Relaxed structures: Pbcm CaNb2O4(010) on I-42d CuAlS2(101)

2 cells of CaNb2O4(010) on 2 of CuAlS2(101), with [100] along [010]; the film is strained by +4.5% and +0.4% in the plane and −0.8% along its normal. The learned potential PET-MAD placed the film on the substrate, for up to three pairs of terminations. DFT then relaxed up to 6 Å on each side of the interface, with the rest of the substrate held and the rest of the film rigid, and the same atoms of each slab alone.

The interface (16 Al, 16 Ca, 16 Cu, 32 Nb, 64 O and 32 S atoms), relaxed in r2SCAN+rVV10:
176
Lattice="5.2772 0 0 0 11.7037 0 0 0 56" pbc="T T F"
S 3.625 3.98 6.703
S 0.986 9.832 6.703
Cu 5.18 2.683 7.312
Cu 2.542 8.535 7.312
Cu 4.951 5.254 7.941
Cu 2.312 11.106 7.941
S 1.429 1.525 8.242
S 4.068 7.377 8.242
Al 2.724 3.387 8.645
Al 0.085 9.239 8.645
S 1.389 5.112 9.359
S 4.028 10.964 9.359
Al 5.268 1.062 9.94
Al 2.629 6.914 9.94
S 3.947 2.801 10.498
S 1.308 8.653 10.498
Cu 5.276 4.571 11.102
Cu 2.637 10.423 11.102
S 1.284 0.474 11.697
S 3.923 6.326 11.697
Cu 2.639 2.234 12.286
Cu 0 8.086 12.286
S 1.319 4.01 12.906
S 3.958 9.862 12.906
Al 2.639 5.755 13.463
Al 0 11.607 13.463
S 3.993 1.663 14.052
S 1.354 7.515 14.052
Al 0 3.424 14.641
Al 2.639 9.276 14.641
S 3.958 5.169 15.199
S 1.319 11.02 15.199
Cu 2.639 1.093 15.818
Cu 0 6.945 15.818
S 1.284 2.853 16.407
S 3.923 8.705 16.407
Cu 2.639 4.614 16.996
Cu 0 10.466 16.996
S 3.958 0.538 17.616
S 1.319 6.39 17.616
Al 0 2.283 18.174
Al 2.639 8.134 18.174
S 3.993 4.043 18.762
S 1.354 9.895 18.762
Al 0.026 5.785 19.341
Al 2.671 11.632 19.352
S 1.357 1.683 19.869
S 4.002 7.547 19.869
Cu 2.571 3.469 20.668
Cu 5.208 9.341 20.668
S 1.351 5.365 21.119
S 3.963 11.211 21.165
Cu 0.247 1.211 21.815
Cu 2.871 7.078 21.804
S 4.115 2.927 22.272
S 1.465 8.789 22.273
Al 0.095 4.717 22.905
Al 2.7 10.57 22.965
Al 2.067 2.591 23.155
Al 4.705 8.425 23.155
S 1.385 0.516 23.716
S 4.033 6.34 23.685
S 1.391 4.096 24.608
S 3.911 9.824 24.668
Ca 0.014 0.032 26.294
Ca 5.231 5.861 26.326
O 3.566 0.037 27.777
O 0.853 1.487 27.798
O 0.838 4.434 27.825
O 3.549 5.878 27.798
O 0.842 7.325 27.793
O 0.852 10.287 27.788
O 3.525 2.96 27.87
O 3.525 8.801 27.872
Nb 1.771 0.031 29.015
Nb 1.781 2.957 29.045
Nb 1.762 5.882 29.027
Nb 1.783 8.808 29.034
Nb 4.381 1.501 29.072
Nb 4.375 4.411 29.088
Nb 4.376 7.353 29.079
Nb 4.38 10.263 29.065
O 3.483 0.028 30.296
O 3.476 5.885 30.31
O 3.524 8.813 30.35
O 0.905 1.474 30.363
O 3.522 2.95 30.355
O 0.901 4.435 30.377
O 0.902 7.334 30.364
O 0.904 10.286 30.356
Ca 5.202 2.955 31.929
Ca 5.202 8.807 31.929
Ca 1.976 0.029 32.035
Ca 1.976 5.881 32.035
O 3.622 0.03 33.632
O 0.992 1.519 33.609
O 0.99 4.392 33.608
O 3.622 5.882 33.632
O 0.992 7.371 33.609
O 0.99 10.244 33.608
O 3.679 2.955 33.679
O 3.679 8.807 33.679
Nb 0.105 0.03 34.878
Nb 2.771 1.493 34.928
Nb 2.771 4.418 34.928
Nb 0.105 5.881 34.878
Nb 2.771 7.345 34.928
Nb 2.771 10.27 34.928
Nb 0.106 2.955 34.979
Nb 0.106 8.807 34.979
O 3.679 0.03 36.179
O 0.991 1.468 36.249
O 3.623 2.956 36.224
O 0.991 4.442 36.249
O 3.679 5.881 36.179
O 0.991 7.32 36.249
O 3.623 8.807 36.224
O 0.991 10.294 36.249
Ca 1.977 2.956 37.822
Ca 1.977 8.807 37.822
Ca 5.202 0.029 37.929
Ca 5.202 5.881 37.929
O 3.556 0.03 39.525
O 0.91 1.52 39.503
O 0.909 4.391 39.501
O 3.556 5.882 39.525
O 0.91 7.372 39.503
O 0.909 10.242 39.501
O 3.498 2.955 39.572
O 3.498 8.807 39.572
Nb 1.797 0.03 40.771
Nb 4.408 1.493 40.822
Nb 4.407 4.418 40.822
Nb 1.797 5.882 40.771
Nb 4.408 7.345 40.822
Nb 4.407 10.27 40.822
Nb 1.796 2.956 40.873
Nb 1.796 8.808 40.873
O 3.499 0.029 42.072
O 0.911 1.468 42.143
O 3.556 2.956 42.119
O 0.91 4.443 42.142
O 3.499 5.881 42.072
O 0.911 7.32 42.143
O 3.556 8.808 42.119
O 0.91 10.294 42.142
Ca 5.202 2.955 43.716
Ca 5.202 8.807 43.716
Ca 1.976 0.029 43.821
Ca 1.976 5.881 43.821
O 3.664 0.028 45.397
O 0.984 1.503 45.389
O 3.675 2.953 45.436
O 0.982 4.407 45.387
O 3.664 5.88 45.397
O 0.984 7.355 45.389
O 3.675 8.805 45.436
O 0.982 10.259 45.387
Nb 0.096 0.027 46.712
Nb 2.785 1.478 46.681
Nb 0.113 2.953 46.735
Nb 2.784 4.428 46.68
Nb 0.096 5.879 46.712
Nb 2.785 7.33 46.681
Nb 0.113 8.805 46.735
Nb 2.784 10.279 46.68
O 3.637 0.025 47.913
O 3.637 5.877 47.913
O 1.022 1.476 47.991
O 3.655 2.953 48.009
O 1.022 4.43 47.989
O 1.022 7.328 47.991
O 3.655 8.805 48.009
O 1.022 10.282 47.989
Ca 1.91 2.955 49.316
Ca 1.91 8.807 49.316

The strained slab of Pbcm CaNb2O4(010) alone (16 Ca, 32 Nb and 64 O atoms), relaxed in r2SCAN+rVV10:
112
Lattice="5.2772 0 0 0 11.7037 0 0 0 36" pbc="T T F"
Ca 5.239 0.019 6.51
Ca 5.239 5.871 6.51
O 3.536 0.019 7.88
O 0.841 1.472 7.892
O 0.841 4.418 7.892
O 3.536 5.871 7.881
O 0.841 7.323 7.892
O 0.841 10.27 7.892
O 3.515 2.945 7.967
O 3.515 8.796 7.967
Nb 1.754 0.019 9.138
Nb 1.754 5.871 9.138
Nb 4.367 1.493 9.191
Nb 1.77 2.945 9.152
Nb 4.367 4.396 9.191
Nb 4.366 7.345 9.191
Nb 1.77 8.796 9.152
Nb 4.367 10.248 9.191
O 3.466 0.019 10.422
O 3.466 5.87 10.422
O 0.891 1.468 10.479
O 3.509 2.945 10.467
O 0.891 4.421 10.479
O 0.891 7.32 10.479
O 3.509 8.796 10.467
O 0.891 10.273 10.479
Ca 5.185 2.946 12.053
Ca 5.185 8.798 12.053
Ca 1.959 0.02 12.158
Ca 1.959 5.872 12.158
O 0.975 1.51 13.732
O 0.974 4.383 13.732
O 0.975 7.362 13.732
O 0.974 10.234 13.732
O 3.605 0.021 13.756
O 3.662 2.946 13.802
O 3.605 5.873 13.756
O 3.662 8.798 13.802
Nb 0.089 0.021 15.001
Nb 0.089 5.872 15.001
Nb 2.754 1.484 15.052
Nb 0.089 2.946 15.102
Nb 2.755 4.409 15.052
Nb 2.754 7.335 15.052
Nb 0.089 8.798 15.102
Nb 2.755 10.261 15.052
O 3.662 0.02 16.302
O 3.606 2.946 16.348
O 3.662 5.872 16.302
O 3.606 8.798 16.348
O 0.974 1.459 16.373
O 0.974 4.433 16.372
O 0.974 7.311 16.373
O 0.974 10.285 16.372
Ca 1.96 2.946 17.946
Ca 1.96 8.798 17.946
Ca 5.185 0.02 18.052
Ca 5.185 5.872 18.052
O 3.539 0.021 19.648
O 0.894 1.511 19.627
O 0.893 4.381 19.624
O 3.539 5.872 19.648
O 0.894 7.363 19.627
O 0.893 10.233 19.624
O 3.482 2.946 19.695
O 3.482 8.798 19.695
Nb 1.78 0.021 20.894
Nb 4.391 1.484 20.946
Nb 4.39 4.409 20.945
Nb 1.78 5.872 20.894
Nb 4.391 7.336 20.946
Nb 4.39 10.261 20.945
Nb 1.779 2.947 20.996
Nb 1.779 8.799 20.996
O 3.483 0.02 22.196
O 3.539 2.947 22.242
O 3.483 5.872 22.196
O 3.539 8.799 22.242
O 0.895 1.459 22.266
O 0.893 4.434 22.265
O 0.895 7.311 22.266
O 0.893 10.285 22.265
Ca 5.185 2.946 23.839
Ca 5.185 8.798 23.839
Ca 1.959 0.02 23.945
Ca 1.959 5.872 23.945
O 3.648 0.019 25.521
O 0.967 1.494 25.513
O 0.965 4.398 25.51
O 3.648 5.87 25.521
O 0.967 7.346 25.513
O 0.965 10.25 25.51
O 3.659 2.944 25.56
O 3.659 8.796 25.56
Nb 0.08 0.018 26.836
Nb 2.768 1.468 26.805
Nb 2.768 4.418 26.803
Nb 0.08 5.869 26.836
Nb 2.768 7.32 26.805
Nb 2.768 10.27 26.803
Nb 0.097 2.944 26.858
Nb 0.097 8.796 26.858
O 3.621 0.016 28.037
O 3.621 5.868 28.037
O 1.005 1.467 28.114
O 3.638 2.944 28.133
O 1.005 4.421 28.112
O 1.005 7.319 28.114
O 3.638 8.796 28.133
O 1.005 10.272 28.112
Ca 1.893 2.946 29.439
Ca 1.893 8.798 29.439

The interface (16 Al, 16 Ca, 16 Cu, 32 Nb, 64 O and 32 S atoms), relaxed in r2SCAN+rVV10:
176
Lattice="5.2772 0 0 0 11.7037 0 0 0 56" pbc="T T F"
S 1.328 1.626 6.926
S 3.966 7.478 6.926
S 1.307 5.178 7.858
S 3.946 11.03 7.858
Al 2.225 3.203 8.084
Al 4.864 9.055 8.084
Al 0.011 0.973 8.564
Al 2.65 6.825 8.564
S 4.05 2.791 9.268
S 1.412 8.643 9.268
Cu 0.157 4.574 9.727
Cu 2.795 10.426 9.727
S 1.29 0.417 10.381
S 3.929 6.269 10.381
Cu 2.597 2.208 10.93
Cu 5.235 8.059 10.93
S 1.332 4.004 11.607
S 3.97 9.855 11.607
Al 2.639 5.755 12.155
Al 0 11.607 12.155
S 3.993 1.663 12.744
S 1.354 7.515 12.744
Al 0 3.424 13.333
Al 2.639 9.276 13.333
S 3.958 5.169 13.89
S 1.319 11.02 13.89
Cu 2.639 1.093 14.51
Cu 0 6.945 14.51
S 1.284 2.853 15.099
S 3.923 8.705 15.099
Cu 2.639 4.614 15.688
Cu 0 10.466 15.688
S 3.958 0.538 16.308
S 1.319 6.39 16.308
Al 0 2.283 16.865
Al 2.639 8.134 16.865
S 3.993 4.043 17.454
S 1.354 9.895 17.454
Al 0 5.803 18.043
Al 2.639 11.655 18.043
S 1.319 1.696 18.601
S 3.958 7.548 18.601
Cu 2.639 3.472 19.22
Cu 0 9.324 19.22
S 1.322 5.257 19.793
S 3.915 11.057 19.801
Cu 5.212 1.128 20.414
Cu 2.609 7.059 20.412
S 3.963 2.959 20.993
S 1.31 8.824 21.087
Al 0.037 4.672 21.538
Al 2.692 10.553 21.646
S 1.363 0.607 22.12
S 4.037 6.434 22.105
Al 2.765 2.257 22.802
Al 0.027 8.177 22.879
Cu 4.718 0.413 23.197
S 1.452 4.151 23.293
S 3.946 9.931 23.463
Cu 2.465 6.269 23.684
Cu 0.03 2.8 24.182
S 3.623 1.662 24.771
S 1.054 7.663 24.763
Cu 3.217 8.272 24.932
Ca 0.123 5.284 26.013
Ca 0.131 11.014 26.015
O 4.564 0.777 27.505
O 4.547 3.756 27.489
O 1.834 5.205 27.483
O 4.534 6.66 27.521
O 4.54 9.585 27.487
O 1.841 11.037 27.474
O 1.869 2.268 27.556
O 1.902 8.126 27.584
Nb 3.618 2.27 28.733
Nb 3.628 5.194 28.727
Nb 3.634 11.046 28.724
Nb 1.022 0.813 28.772
Nb 1.015 3.725 28.766
Nb 1.023 6.668 28.787
Nb 3.623 8.121 28.768
Nb 1.024 9.575 28.781
O 1.87 2.27 30.042
O 1.916 5.188 30.006
O 1.921 11.05 30.004
O 4.497 0.793 30.065
O 4.494 3.744 30.06
O 4.498 6.638 30.082
O 1.877 8.124 30.068
O 4.501 9.605 30.073
Ca 0.198 2.271 31.638
Ca 0.198 8.123 31.638
Ca 3.424 5.197 31.743
Ca 3.424 11.049 31.743
O 4.408 0.835 33.318
O 4.409 3.708 33.317
O 1.778 5.198 33.341
O 4.408 6.687 33.318
O 4.409 9.559 33.317
O 1.778 11.05 33.341
O 1.721 2.271 33.387
O 1.721 8.123 33.387
Nb 2.629 0.809 34.637
Nb 2.628 3.734 34.636
Nb 0.017 5.197 34.587
Nb 2.629 6.661 34.637
Nb 2.628 9.586 34.636
Nb 0.017 11.049 34.587
Nb 0.017 2.271 34.687
Nb 0.017 8.123 34.687
O 1.777 2.272 35.933
O 1.721 5.197 35.887
O 1.777 8.123 35.933
O 1.721 11.049 35.887
O 4.409 0.784 35.958
O 4.409 3.758 35.957
O 4.409 6.636 35.958
O 4.409 9.61 35.957
Ca 3.423 2.272 37.531
Ca 3.423 8.123 37.531
Ca 0.198 5.197 37.637
Ca 0.198 11.049 37.637
O 4.489 0.836 39.212
O 4.49 3.706 39.209
O 1.844 5.197 39.234
O 4.489 6.688 39.212
O 4.49 9.558 39.209
O 1.844 11.049 39.234
O 1.901 2.271 39.28
O 1.901 8.123 39.28
Nb 0.992 0.809 40.531
Nb 0.993 3.734 40.53
Nb 3.603 5.197 40.479
Nb 0.992 6.661 40.531
Nb 0.993 9.586 40.53
Nb 3.603 11.049 40.479
Nb 3.603 2.272 40.581
Nb 3.603 8.124 40.581
O 1.844 2.272 41.828
O 1.9 5.197 41.781
O 1.844 8.124 41.828
O 1.9 11.049 41.781
O 4.488 0.784 41.851
O 4.49 3.759 41.851
O 4.488 6.636 41.851
O 4.49 9.61 41.851
Ca 0.198 2.271 43.424
Ca 0.198 8.123 43.424
Ca 3.424 5.197 43.53
Ca 3.424 11.049 43.53
O 4.416 0.819 45.098
O 1.724 2.269 45.145
O 4.418 3.723 45.095
O 1.735 5.196 45.106
O 4.416 6.671 45.098
O 1.724 8.121 45.145
O 4.418 9.575 45.095
O 1.735 11.047 45.106
Nb 2.615 0.794 46.39
Nb 0.009 2.269 46.444
Nb 2.615 3.743 46.388
Nb 0.026 5.194 46.421
Nb 2.615 6.645 46.39
Nb 0.009 8.12 46.444
Nb 2.615 9.595 46.388
Nb 0.026 11.046 46.421
O 1.762 5.193 47.622
O 1.762 11.045 47.622
O 4.378 0.792 47.7
O 1.744 2.269 47.718
O 4.378 3.746 47.698
O 4.378 6.644 47.7
O 1.744 8.121 47.718
O 4.378 9.598 47.698
Ca 3.49 2.271 49.024
Ca 3.49 8.123 49.024

The interface (16 Al, 16 Ca, 16 Cu, 32 Nb, 64 O and 32 S atoms), relaxed in r2SCAN+rVV10:
176
Lattice="5.2772 0 0 0 11.7037 0 0 0 56" pbc="T T F"
S 3.625 3.98 6.662
S 0.986 9.832 6.662
Cu 5.18 2.683 7.271
Cu 2.542 8.535 7.271
Cu 4.951 5.254 7.9
Cu 2.312 11.106 7.9
S 1.429 1.525 8.201
S 4.068 7.377 8.201
Al 2.724 3.387 8.604
Al 0.085 9.239 8.604
S 1.389 5.112 9.318
S 4.028 10.964 9.318
Al 5.268 1.062 9.9
Al 2.629 6.914 9.9
S 3.947 2.801 10.457
S 1.308 8.653 10.457
Cu 5.276 4.571 11.061
Cu 2.637 10.423 11.061
S 1.284 0.474 11.656
S 3.923 6.326 11.656
Cu 2.639 2.234 12.245
Cu 0 8.086 12.245
S 1.319 4.01 12.865
S 3.958 9.862 12.865
Al 2.639 5.755 13.422
Al 0 11.607 13.422
S 3.993 1.663 14.011
S 1.354 7.515 14.011
Al 0 3.424 14.6
Al 2.639 9.276 14.6
S 3.958 5.169 15.158
S 1.319 11.02 15.158
Cu 2.639 1.093 15.778
Cu 0 6.945 15.778
S 1.284 2.853 16.366
S 3.923 8.705 16.366
Cu 2.639 4.614 16.955
Cu 0 10.466 16.955
S 3.958 0.538 17.575
S 1.319 6.39 17.575
Al 0 2.283 18.133
Al 2.639 8.134 18.133
S 3.993 4.043 18.722
S 1.354 9.895 18.722
Al 0.028 5.774 19.316
Al 2.637 11.67 19.32
S 1.306 1.694 19.879
S 3.985 7.536 19.857
Cu 2.639 3.464 20.485
Cu 5.257 9.327 20.562
S 1.344 5.266 21.062
S 3.912 11.111 21.101
Cu 0.006 1.174 21.728
Cu 2.766 6.977 21.744
S 1.453 8.789 22.213
S 3.932 2.93 22.257
Al 0.127 4.516 22.828
Al 2.588 10.676 22.918
Al 4.781 8.386 23.159
S 1.317 0.662 23.524
S 4.086 6.318 23.509
Al 2.895 2.3 24.314
S 3.875 9.819 24.531
S 1.362 4.057 24.591
Ca 5.129 0.327 26.039
Ca 5.215 5.903 26.132
O 1.579 0.215 27.717
O 1.586 6.045 27.741
O 4.333 7.423 27.729
O 1.646 8.973 27.715
O 4.331 10.535 27.731
O 4.323 1.607 27.762
O 1.647 3.125 27.753
O 4.316 4.65 27.763
Nb 2.519 1.683 28.944
Nb 5.18 3.125 28.926
Nb 2.521 7.537 28.929
Nb 5.18 8.98 28.887
Nb 2.521 10.425 28.915
Nb 2.515 4.568 28.956
Nb 5.211 0.2 29.058
Nb 5.207 6.055 29.079
O 1.706 0.191 30.231
O 1.613 3.122 30.22
O 1.703 6.062 30.247
O 1.609 8.984 30.185
O 4.298 1.695 30.298
O 4.294 4.553 30.305
O 4.294 7.563 30.282
O 4.296 10.403 30.274
Ca 3.316 0.202 31.839
Ca 3.316 6.053 31.839
Ca 0.09 3.128 31.944
Ca 0.09 8.979 31.944
O 4.382 1.638 33.518
O 1.736 3.128 33.542
O 4.383 4.617 33.519
O 4.382 7.49 33.518
O 1.736 8.98 33.542
O 4.383 10.469 33.519
O 1.793 0.202 33.588
O 1.793 6.054 33.588
Nb 0.886 1.665 34.838
Nb 3.497 3.128 34.788
Nb 0.885 4.591 34.838
Nb 0.886 7.516 34.838
Nb 3.497 8.98 34.788
Nb 0.885 10.443 34.838
Nb 3.497 0.202 34.889
Nb 3.497 6.054 34.889
O 1.737 0.202 36.134
O 1.793 3.128 36.088
O 1.737 6.054 36.134
O 1.793 8.98 36.088
O 4.382 1.689 36.158
O 4.382 4.567 36.159
O 4.382 7.54 36.158
O 4.382 10.419 36.159
Ca 0.091 0.202 37.732
Ca 0.091 6.054 37.732
Ca 3.316 3.128 37.838
Ca 3.316 8.98 37.838
O 4.301 1.637 39.411
O 1.67 3.128 39.435
O 4.302 4.618 39.413
O 4.301 7.489 39.411
O 1.67 8.98 39.435
O 4.302 10.47 39.413
O 1.613 0.202 39.482
O 1.613 6.053 39.482
Nb 2.521 1.664 40.731
Nb 5.188 3.128 40.68
Nb 2.522 4.592 40.732
Nb 2.521 7.516 40.731
Nb 5.188 8.98 40.68
Nb 2.522 10.444 40.732
Nb 5.188 0.202 40.783
Nb 5.188 6.054 40.783
O 1.67 0.202 42.029
O 1.614 3.128 41.982
O 1.67 6.054 42.029
O 1.614 8.98 41.982
O 4.301 1.689 42.052
O 4.303 4.567 42.053
O 4.301 7.541 42.052
O 4.303 10.418 42.053
Ca 3.316 0.202 43.625
Ca 3.316 6.053 43.625
Ca 0.09 3.128 43.731
Ca 0.09 8.979 43.731
O 4.39 1.622 45.283
O 1.707 3.128 45.329
O 4.39 4.635 45.282
O 4.39 7.474 45.283
O 1.707 8.979 45.329
O 4.39 10.487 45.282
O 1.782 0.202 45.38
O 1.782 6.053 45.38
Nb 3.483 3.127 46.5
Nb 3.483 8.978 46.5
Nb 0.879 1.647 46.642
Nb 0.879 4.606 46.642
Nb 0.879 7.499 46.642
Nb 0.879 10.458 46.642
Nb 3.494 0.2 46.676
Nb 3.494 6.052 46.676
O 1.772 0.199 47.885
O 4.358 1.728 47.873
O 1.798 3.126 47.88
O 4.361 4.526 47.871
O 1.772 6.051 47.885
O 4.358 7.58 47.873
O 1.798 8.978 47.88
O 4.361 10.377 47.871
Ca 3.457 3.132 49.351
Ca 3.457 8.983 49.351

The strained slab of Pbcm CaNb2O4(010) alone (16 Ca, 32 Nb and 64 O atoms), relaxed in r2SCAN+rVV10:
112
Lattice="5.2772 0 0 0 11.7037 0 0 0 38.4" pbc="T T F"
Ca 5.22 0.208 7.624
Ca 5.22 6.06 7.624
O 1.597 0.207 9.108
O 4.343 1.595 9.117
O 1.656 3.132 9.113
O 4.343 4.669 9.117
O 1.597 6.059 9.108
O 4.343 7.447 9.117
O 1.656 8.984 9.113
O 4.343 10.521 9.117
Nb 2.529 1.685 10.343
Nb 5.199 3.132 10.313
Nb 2.529 4.579 10.343
Nb 2.529 7.537 10.343
Nb 5.199 8.984 10.313
Nb 2.529 10.431 10.343
Nb 5.206 0.206 10.486
Nb 5.206 6.058 10.486
O 1.624 3.132 11.608
O 1.624 8.984 11.608
O 1.716 0.206 11.652
O 4.304 1.714 11.697
O 4.304 4.551 11.697
O 1.716 6.058 11.652
O 4.304 7.566 11.697
O 4.304 10.403 11.697
Ca 3.323 0.207 13.252
Ca 3.323 6.059 13.252
Ca 0.098 3.133 13.358
Ca 0.098 8.985 13.358
O 4.389 1.644 14.931
O 4.391 4.623 14.932
O 4.389 7.496 14.931
O 4.391 10.475 14.932
O 1.8 0.207 15.002
O 1.744 3.134 14.956
O 1.8 6.059 15.002
O 1.744 8.986 14.956
Nb 3.504 3.134 16.201
Nb 3.504 8.985 16.201
Nb 3.505 0.207 16.302
Nb 0.893 1.67 16.251
Nb 0.893 4.597 16.252
Nb 3.505 6.059 16.302
Nb 0.893 7.522 16.251
Nb 0.893 10.448 16.252
O 1.744 0.208 17.548
O 1.8 3.133 17.502
O 1.744 6.059 17.548
O 1.8 8.985 17.502
O 4.39 1.694 17.572
O 4.39 4.572 17.573
O 4.39 7.546 17.572
O 4.39 10.424 17.573
Ca 0.098 0.208 19.145
Ca 0.098 6.059 19.145
Ca 3.324 3.133 19.252
Ca 3.324 8.985 19.252
O 4.308 1.643 20.824
O 1.678 3.134 20.848
O 4.309 4.624 20.826
O 4.308 7.494 20.824
O 1.678 8.986 20.848
O 4.309 10.476 20.826
O 1.62 0.207 20.895
O 1.62 6.059 20.895
Nb 2.529 1.67 22.145
Nb 5.196 3.134 22.094
Nb 2.53 4.597 22.145
Nb 2.529 7.522 22.145
Nb 5.196 8.985 22.094
Nb 2.53 10.449 22.145
Nb 5.195 0.208 22.196
Nb 5.195 6.06 22.196
O 1.678 0.208 23.442
O 1.621 3.133 23.396
O 1.678 6.06 23.442
O 1.621 8.985 23.396
O 4.309 1.695 23.465
O 4.31 4.572 23.466
O 4.309 7.546 23.465
O 4.31 10.424 23.466
Ca 3.323 0.207 25.039
Ca 3.323 6.059 25.039
Ca 0.098 3.133 25.145
Ca 0.098 8.985 25.145
O 4.398 1.628 26.696
O 1.715 3.133 26.742
O 4.398 4.64 26.695
O 4.398 7.479 26.696
O 1.715 8.985 26.742
O 4.398 10.492 26.695
O 1.789 0.207 26.794
O 1.789 6.059 26.794
Nb 3.49 3.132 27.913
Nb 3.49 8.984 27.913
Nb 3.502 0.206 28.089
Nb 0.886 1.653 28.056
Nb 0.886 4.612 28.056
Nb 3.502 6.058 28.089
Nb 0.886 7.504 28.056
Nb 0.886 10.463 28.056
O 1.78 0.205 29.299
O 4.366 1.734 29.287
O 1.805 3.132 29.293
O 4.368 4.531 29.285
O 1.78 6.057 29.299
O 4.366 7.585 29.287
O 1.805 8.983 29.293
O 4.368 10.383 29.285
Ca 3.465 3.137 30.765
Ca 3.465 8.989 30.765
